Relaxed structures: R-3m PdCoO2(0001) on Cmc21 MoP2(111)

10 cells of PdCoO2(0001) on 2 of MoP2(111), with [2-1-10] along [1-10]; the film is strained by +3.3% and −4.4% in the plane and +0.5% along its normal. The learned potential PET-MAD placed the film on the substrate, for up to three pairs of terminations. DFT then relaxed up to 6 Å on each side of the interface, with the rest of the substrate held and the rest of the film rigid, and the same atoms of each slab alone.

The interface (20 Co, 20 Mo, 40 O, 40 P and 20 Pd atoms), relaxed in r2SCAN+rVV10:
140
Lattice="5.8099 0 0 1.714 11.6832 0 0 0 38.4" pbc="T T F"
P 3.014 1.026 7.504
P 3.871 6.867 7.504
Mo 3.128 3.263 8.061
Mo 3.985 9.105 8.061
P 5.23 4.483 8.341
P 6.087 10.325 8.341
P 2.35 5.564 8.4
P 3.207 11.406 8.4
Mo 5.096 0.909 8.745
Mo 5.954 6.75 8.745
P 0.838 2.858 8.783
P 1.695 8.7 8.783
P 3.752 2.503 10.123
P 4.609 8.344 10.123
Mo 3.937 4.959 10.451
Mo 4.794 10.8 10.451
P 5.275 0.139 10.981
P 6.132 5.981 10.981
P 2.33 1.331 11.239
P 3.187 7.173 11.239
Mo 5.953 2.531 11.254
Mo 6.81 8.372 11.254
P 1.732 4.42 11.458
P 2.589 10.261 11.458
P 4.636 4.088 12.652
P 5.493 9.93 12.652
Mo 3.948 0.7 13.023
Mo 4.805 6.542 13.023
P 0.317 1.738 13.59
P 1.174 7.58 13.59
P 3.223 2.952 13.811
Mo 1.005 4.115 13.835
P 4.08 8.794 13.811
Mo 1.862 9.957 13.835
P 1.73 0.187 14.067
P 2.587 6.029 14.067
P 5.504 5.674 15.235
P 6.352 11.503 15.249
Mo 4.812 2.265 15.598
Mo 5.676 8.108 15.621
P 1.186 3.314 16.172
P 2.042 9.158 16.198
P 4.089 4.521 16.375
Mo 1.856 5.672 16.425
P 4.948 10.367 16.433
Mo 2.702 11.516 16.441
P 2.577 1.729 16.613
P 3.443 7.568 16.605
P 5.443 1.449 17.877
P 6.372 7.295 17.898
Mo 5.67 3.852 18.135
Mo 6.52 9.693 18.219
Mo 1.809 1.517 18.913
P 1.999 4.898 18.932
P 4.881 6.081 18.921
Mo 2.736 7.33 18.909
P 2.882 10.713 18.87
P 3.477 3.323 19.022
P 4.005 0.344 19.111
P 4.372 9.154 19.167
Pd 5.354 1.089 20.914
Pd 1.019 3.391 20.871
Pd 1.216 8.183 20.951
Pd 5.628 10.419 20.965
Pd 2.451 5.744 21.078
Pd 5.38 5.849 21.075
Pd 2.681 10.553 21.105
Pd 2.586 1.08 21.209
Pd 3.957 3.441 21.153
Pd 3.994 8.162 21.162
O 2.508 1.068 23.242
O 5.436 1.07 23.172
O 1.111 3.389 23.155
O 4.031 3.401 23.215
O 2.611 5.729 23.17
O 5.524 5.729 23.177
O 1.198 8.063 23.153
O 4.12 8.064 23.21
O 2.715 10.411 23.19
O 5.622 10.412 23.159
Co 1.156 4.98 24.139
Co 2.647 7.323 24.148
Co 7.067 9.657 24.134
Co 1.046 0.313 24.166
Co 3.967 0.314 24.154
Co 5.474 2.648 24.152
Co 2.556 2.657 24.166
Co 4.067 4.99 24.159
Co 5.567 7.317 24.151
Co 4.165 9.662 24.154
O 1.1 1.91 25.126
O 4.01 1.906 25.129
O 5.512 4.246 25.122
O 2.602 4.251 25.121
O 1.198 6.574 25.115
O 4.099 6.585 25.123
O 2.699 8.912 25.118
O 5.612 8.916 25.113
O 4.217 11.248 25.126
O 7.114 11.243 25.118
Pd 1.093 1.891 27.113
Pd 3.998 1.891 27.113
Pd 2.598 4.228 27.113
Pd 5.503 4.228 27.113
Pd 1.198 6.564 27.113
Pd 4.103 6.564 27.113
Pd 2.702 8.901 27.113
Pd 5.607 8.901 27.113
Pd 4.207 11.237 27.113
Pd 7.112 11.237 27.113
O 1.087 1.874 29.08
O 3.992 1.874 29.08
O 2.592 4.211 29.08
O 5.497 4.211 29.08
O 1.192 6.548 29.08
O 4.097 6.548 29.08
O 2.697 8.884 29.08
O 5.602 8.884 29.08
O 4.202 11.221 29.08
O 7.106 11.221 29.08
Co 2.535 1.131 30.078
Co 5.44 1.131 30.078
Co 1.134 3.467 30.078
Co 4.039 3.467 30.078
Co 2.639 5.804 30.078
Co 5.544 5.804 30.078
Co 1.239 8.14 30.078
Co 4.144 8.14 30.078
Co 2.744 10.477 30.078
Co 5.649 10.477 30.078
O 1.07 0.376 30.958
O 3.975 0.376 30.958
O 2.575 2.712 30.958
O 5.48 2.712 30.958
O 1.175 5.049 30.958
O 4.08 5.049 30.958
O 2.68 7.386 30.958
O 5.585 7.386 30.958
O 4.184 9.722 30.958
O 7.089 9.722 30.958

The strained slab of R-3m PdCoO2(0001) alone (20 Co, 40 O and 20 Pd atoms), relaxed in r2SCAN+rVV10:
80
Lattice="5.8099 0 0 1.714 11.6832 0 0 0 23.04" pbc="T T F"
Pd 2.549 1.071 6.599
Pd 5.454 1.071 6.599
Pd 1.148 3.408 6.599
Pd 4.053 3.408 6.599
Pd 2.653 5.744 6.599
Pd 5.558 5.744 6.599
Pd 1.253 8.081 6.599
Pd 4.158 8.081 6.599
Pd 2.758 10.418 6.599
Pd 5.663 10.418 6.599
O 2.53 1.025 8.646
O 5.435 1.024 8.646
O 1.13 3.361 8.646
O 4.035 3.361 8.646
O 2.635 5.697 8.646
O 5.54 5.698 8.646
O 1.234 8.035 8.646
O 4.139 8.034 8.646
O 2.739 10.371 8.646
O 5.644 10.371 8.646
Co 1.07 0.279 9.614
Co 3.975 0.279 9.613
Co 2.575 2.616 9.614
Co 5.479 2.615 9.613
Co 1.174 4.952 9.613
Co 4.08 4.952 9.613
Co 2.679 7.289 9.613
Co 5.584 7.289 9.613
Co 4.184 9.625 9.613
Co 7.089 9.626 9.613
O 1.114 1.871 10.585
O 4.02 1.87 10.585
O 2.619 4.207 10.585
O 5.524 4.207 10.585
O 1.219 6.543 10.585
O 4.124 6.544 10.585
O 2.724 8.88 10.585
O 5.629 8.881 10.585
O 4.229 11.217 10.585
O 7.133 11.217 10.585
Pd 1.11 1.858 12.586
Pd 4.015 1.858 12.586
Pd 2.615 4.195 12.586
Pd 5.52 4.195 12.586
Pd 1.215 6.532 12.586
Pd 4.12 6.532 12.586
Pd 2.719 8.868 12.586
Pd 5.624 8.868 12.586
Pd 4.224 11.205 12.586
Pd 7.129 11.205 12.586
O 1.104 1.842 14.553
O 4.009 1.842 14.553
O 2.609 4.179 14.553
O 5.514 4.179 14.553
O 1.209 6.515 14.553
O 4.114 6.515 14.553
O 2.714 8.852 14.553
O 5.619 8.852 14.553
O 4.218 11.188 14.553
O 7.123 11.188 14.553
Co 2.552 1.098 15.551
Co 5.457 1.098 15.551
Co 1.151 3.435 15.551
Co 4.056 3.435 15.551
Co 2.656 5.771 15.551
Co 5.561 5.771 15.551
Co 1.256 8.108 15.551
Co 4.161 8.108 15.551
Co 2.761 10.445 15.551
Co 5.666 10.445 15.551
O 1.087 0.343 16.431
O 3.992 0.343 16.431
O 2.592 2.68 16.431
O 5.497 2.68 16.431
O 1.192 5.017 16.431
O 4.097 5.017 16.431
O 2.697 7.353 16.431
O 5.602 7.353 16.431
O 4.202 9.69 16.431
O 7.106 9.69 16.431
